Relaxed point defects in Zr2InN (P63/mmc)

Each is one defect in a periodic cell, named by the atoms that it adds and removes. Nearby atoms may have rearranged, and its site needn't be the most stable one. Unless it was free, the lattice is the bulk crystal's, which may come from another functional.

One interstitial S atom (In18N18SZr36), relaxed in r2SCAN with the lattice free:
73
Lattice="4.9675 8.604 0 4.9675 -8.604 0 0 0 -14.9296" pbc="T T T"
Zr 4.967 -4.763 -13.734
Zr 3.328 -1.924 -13.734
Zr 6.625 -1.913 -13.696
Zr 4.985 0.948 -13.734
Zr 8.264 0.948 -13.734
Zr 3.315 3.84 -13.734
Zr 6.625 3.823 -13.68
Zr 4.955 6.68 -13.734
Zr 1.657 0.955 -13.641
In 4.498 -6.421 -11.207
In 3.383 -3.785 -11.207
In 6.625 -3.817 -11.207
In 1.657 -1.502 -11.207
In 4.976 -0.961 -11.207
In 8.274 -0.961 -11.207
S 1.657 0.955 -11.207
In 6.625 1.83 -11.207
In 3.785 2.183 -11.207
In 4.899 4.819 -11.207
Zr 1.657 0.955 -8.772
Zr 4.967 -4.763 -8.679
Zr 3.328 -1.924 -8.679
Zr 6.625 -1.913 -8.717
Zr 4.985 0.948 -8.679
Zr 8.264 0.948 -8.679
Zr 3.315 3.84 -8.679
Zr 6.625 3.823 -8.734
Zr 4.955 6.68 -8.679
N 0.01 0.004 -7.452
N 3.305 0.004 -7.452
N 1.657 2.857 -7.452
N 4.977 -2.864 -7.434
N 8.272 -2.864 -7.434
N 6.625 -0.011 -7.434
N 4.976 2.871 -7.445
N 8.274 2.871 -7.445
N 6.625 5.727 -7.445
Zr 4.975 -6.697 -6.224
Zr 3.304 -3.831 -6.2
Zr 6.625 -3.821 -6.201
Zr 1.657 -0.95 -6.224
Zr 4.973 -0.959 -6.201
Zr 8.277 -0.959 -6.201
Zr 3.307 1.907 -6.224
Zr 6.625 1.922 -6.2
Zr 4.978 4.773 -6.2
In 4.965 -4.786 -3.742
In 3.307 -1.914 -3.742
In 6.625 -1.913 -3.742
In 1.657 0.955 -3.742
In 4.967 0.961 -3.742
In 8.283 0.961 -3.742
In 3.317 3.818 -3.742
In 6.625 3.823 -3.742
In 4.975 6.69 -3.742
Zr 4.975 -6.697 -1.259
Zr 3.304 -3.831 -1.284
Zr 6.625 -3.821 -1.282
Zr 1.657 -0.95 -1.259
Zr 4.973 -0.959 -1.283
Zr 8.277 -0.959 -1.283
Zr 3.307 1.907 -1.259
Zr 6.625 1.922 -1.284
Zr 4.978 4.773 -1.284
N 4.977 -2.864 -0.05
N 8.272 -2.864 -0.05
N 0.01 0.004 -0.032
N 3.305 0.004 -0.032
N 6.625 -0.011 -0.05
N 1.657 2.857 -0.032
N 4.976 2.871 -0.038
N 8.274 2.871 -0.038
N 6.625 5.727 -0.038
